Relaxed structures: Fm-3m LiF(100) on Pnma LaYO3(100)

6 cells of LiF(100) on 1 of LaYO3(100), with [011] along [001]; the film is strained by +4.6% and +0.9% in the plane and −1.5% along its normal. The learned potential PET-MAD placed the film on the substrate, for up to three pairs of terminations. DFT then relaxed up to 6 Å on each side of the interface, with the rest of the substrate held and the rest of the film rigid, and the same atoms of each slab alone.

The interface (54 F, 12 La, 54 Li, 36 O and 12 Y atoms), relaxed in r2SCAN+rVV10:
168
Lattice="5.8676 0 0 0 8.4871 0 0 0 48" pbc="T T F"
O 5.118 0.135 6.677
O 5.119 4.106 6.679
O 2.282 2.12 7.144
La 5.817 6.365 7.328
Y 3.102 0.098 7.537
Y 3.101 4.144 7.539
La 0.062 2.122 7.631
O 3.574 6.364 7.749
O 1.266 4.877 8.701
O 1.265 7.856 8.697
O 4.008 0.545 9.41
O 4.009 3.692 9.409
O 0.772 2.121 10.088
La 2.799 6.365 10.174
Y 0.029 0.01 10.492
Y 0.031 4.232 10.493
O 5.147 6.366 10.793
La 3.021 2.121 10.853
O 1.808 4.83 11.696
O 1.808 7.901 11.696
O 4.741 0.587 12.377
O 4.741 3.657 12.377
O 2.17 2.122 13.191
La 0.093 6.365 13.253
Y 2.934 0 13.555
Y 2.934 4.244 13.555
La 5.774 2.122 13.857
O 3.697 6.365 13.919
O 1.126 4.83 14.733
O 1.126 7.901 14.733
O 4.06 0.587 15.415
O 4.06 3.657 15.415
O 0.764 2.122 16.229
La 2.841 6.365 16.291
Y 0 0 16.593
Y 0 4.244 16.593
La 3.027 2.122 16.895
O 5.104 6.365 16.956
O 1.808 4.83 17.771
O 1.808 7.901 17.771
O 4.741 0.587 18.452
O 4.741 3.657 18.452
O 2.2 2.124 19.323
La 0.093 6.362 19.309
Y 2.953 0.013 19.648
Y 2.939 4.249 19.622
La 5.756 2.135 19.971
O 3.689 6.371 19.985
O 1.072 4.778 20.757
O 1.11 7.906 20.802
O 4.149 0.626 21.499
O 4.147 3.658 21.457
O 0.728 2.11 22.323
La 2.924 6.362 22.352
Y 0.076 4.318 22.677
Y 0.125 8.413 22.67
La 2.933 2.223 22.861
O 5.121 6.391 23.049
O 2.087 4.477 23.479
O 2.072 8.143 23.608
F 5.071 3.194 24.579
Li 1.97 4.49 25.339
Li 1.918 7.152 25.312
F 0.002 0.33 25.363
F 2.716 2.64 25.525
Li 4.702 7.23 25.549
Li 1.736 1.068 25.57
Li 4.746 4.673 25.628
Li 4.457 1.585 25.715
F 0.369 5.812 25.663
F 3.304 5.84 25.663
F 3.28 0.081 25.857
Li 3.045 2.915 27.528
F 4.668 4.317 27.512
Li 0.208 0.108 27.643
F 1.58 1.502 27.622
F 4.649 1.618 27.597
F 1.707 4.324 27.569
Li 0.34 5.816 27.555
Li 3.183 5.808 27.576
F 1.712 7.215 27.633
F 4.715 7.196 27.645
Li 3.176 0.045 27.668
Li 0.24 2.967 27.728
Li 4.627 4.371 29.547
F 0.224 0.128 29.601
F 3.174 0.131 29.582
Li 1.687 1.524 29.584
Li 4.613 1.554 29.578
F 0.226 2.966 29.598
F 3.154 2.951 29.554
Li 1.716 4.374 29.57
F 0.254 5.765 29.568
F 3.186 5.772 29.554
Li 1.697 7.191 29.575
Li 4.665 7.179 29.582
Li 0.235 0.127 31.535
Li 3.169 0.127 31.535
F 1.702 1.541 31.535
F 4.636 1.541 31.535
Li 0.235 2.956 31.535
Li 3.169 2.956 31.535
F 1.702 4.37 31.535
F 4.636 4.37 31.535
Li 0.235 5.785 31.535
Li 3.169 5.785 31.535
F 1.702 7.199 31.535
F 4.636 7.199 31.535
F 0.235 0.127 33.488
F 3.169 0.127 33.488
Li 1.702 1.541 33.488
Li 4.636 1.541 33.488
F 0.235 2.956 33.488
F 3.169 2.956 33.488
Li 1.702 4.37 33.488
Li 4.636 4.37 33.488
F 0.235 5.785 33.488
F 3.169 5.785 33.488
Li 1.702 7.199 33.488
Li 4.636 7.199 33.488
Li 0.235 0.127 35.441
Li 3.169 0.127 35.441
F 1.702 1.541 35.441
F 4.636 1.541 35.441
Li 0.235 2.956 35.441
Li 3.169 2.956 35.441
F 1.702 4.37 35.441
F 4.636 4.37 35.441
Li 0.235 5.785 35.441
Li 3.169 5.785 35.441
F 1.702 7.199 35.441
F 4.636 7.199 35.441
F 0.235 0.127 37.395
F 3.169 0.127 37.395
Li 1.702 1.541 37.395
Li 4.636 1.541 37.395
F 0.235 2.956 37.395
F 3.169 2.956 37.395
Li 1.702 4.37 37.395
Li 4.636 4.37 37.395
F 0.235 5.785 37.395
F 3.169 5.785 37.395
Li 1.702 7.199 37.395
Li 4.636 7.199 37.395
Li 0.24 0.13 39.364
Li 3.174 0.13 39.364
F 1.703 1.54 39.351
F 4.637 1.54 39.351
Li 0.24 2.959 39.364
Li 3.174 2.959 39.364
F 1.703 4.369 39.351
F 4.637 4.369 39.351
Li 0.24 5.788 39.364
Li 3.174 5.788 39.364
F 1.703 7.198 39.351
F 4.637 7.198 39.351
F 0.24 0.126 41.347
F 3.173 0.126 41.347
Li 1.702 1.54 41.269
Li 4.636 1.54 41.269
F 0.24 2.955 41.347
F 3.173 2.955 41.347
Li 1.702 4.369 41.269
Li 4.636 4.369 41.269
F 0.24 5.784 41.347
F 3.173 5.784 41.347
Li 1.702 7.198 41.269
Li 4.636 7.198 41.269

The strained slab of Fm-3m LiF(100) alone (54 F and 54 Li atoms), relaxed in r2SCAN+rVV10:
108
Lattice="5.8676 0 0 0 8.4871 0 0 0 28.8" pbc="T T F"
F 0.234 0.149 6.555
F 3.167 0.148 6.555
Li 1.7 1.561 6.615
Li 4.635 1.568 6.614
F 0.237 2.977 6.555
F 3.172 2.978 6.555
Li 1.698 4.391 6.614
Li 4.63 4.396 6.614
F 0.235 5.807 6.555
F 3.17 5.807 6.555
Li 1.697 7.221 6.614
Li 4.63 7.224 6.614
Li 0.23 0.148 8.523
Li 3.164 0.149 8.524
F 1.702 1.563 8.536
F 4.636 1.564 8.536
Li 0.232 2.978 8.523
Li 3.167 2.978 8.525
F 1.703 4.393 8.536
F 4.636 4.393 8.537
Li 0.23 5.806 8.524
Li 3.164 5.808 8.524
F 1.701 7.222 8.536
F 4.635 7.222 8.536
F 0.234 0.15 10.491
F 3.168 0.15 10.491
Li 1.697 1.564 10.491
Li 4.631 1.563 10.492
F 0.235 2.979 10.491
F 3.169 2.979 10.491
Li 1.698 4.393 10.491
Li 4.631 4.393 10.492
F 0.234 5.808 10.491
F 3.168 5.808 10.491
Li 1.696 7.222 10.492
Li 4.63 7.222 10.492
Li 0.233 0.151 12.449
Li 3.167 0.151 12.449
F 1.7 1.565 12.449
F 4.633 1.565 12.449
Li 0.233 2.98 12.449
Li 3.167 2.98 12.449
F 1.7 4.394 12.449
F 4.633 4.394 12.449
Li 0.233 5.809 12.449
Li 3.167 5.809 12.449
F 1.7 7.223 12.449
F 4.633 7.223 12.449
F 0.233 0.151 14.402
F 3.167 0.151 14.402
Li 1.7 1.565 14.402
Li 4.633 1.565 14.402
F 0.233 2.98 14.402
F 3.167 2.98 14.402
Li 1.7 4.394 14.402
Li 4.633 4.394 14.402
F 0.233 5.809 14.402
F 3.167 5.809 14.402
Li 1.7 7.223 14.402
Li 4.633 7.223 14.402
Li 0.233 0.151 16.355
Li 3.167 0.151 16.355
F 1.7 1.565 16.355
F 4.633 1.565 16.355
Li 0.233 2.98 16.355
Li 3.167 2.98 16.355
F 1.7 4.394 16.355
F 4.633 4.394 16.355
Li 0.233 5.809 16.355
Li 3.167 5.809 16.355
F 1.7 7.223 16.355
F 4.633 7.223 16.355
F 0.233 0.151 18.309
F 3.167 0.151 18.309
Li 1.7 1.565 18.309
Li 4.633 1.565 18.309
F 0.233 2.98 18.309
F 3.167 2.98 18.309
Li 1.7 4.394 18.309
Li 4.633 4.394 18.309
F 0.233 5.809 18.309
F 3.167 5.809 18.309
Li 1.7 7.223 18.309
Li 4.633 7.223 18.309
Li 0.238 0.154 20.278
Li 3.172 0.154 20.278
F 1.701 1.564 20.265
F 4.635 1.564 20.265
Li 0.238 2.983 20.278
Li 3.172 2.983 20.278
F 1.701 4.393 20.265
F 4.635 4.393 20.265
Li 0.238 5.812 20.278
Li 3.172 5.812 20.278
F 1.701 7.222 20.265
F 4.635 7.222 20.265
Li 1.7 1.564 22.183
Li 4.634 1.564 22.183
Li 1.7 4.393 22.183
Li 4.634 4.393 22.183
Li 1.7 7.222 22.183
Li 4.634 7.222 22.183
F 0.237 0.15 22.262
F 3.171 0.15 22.262
F 0.237 2.979 22.262
F 3.171 2.979 22.262
F 0.237 5.808 22.262
F 3.171 5.808 22.262
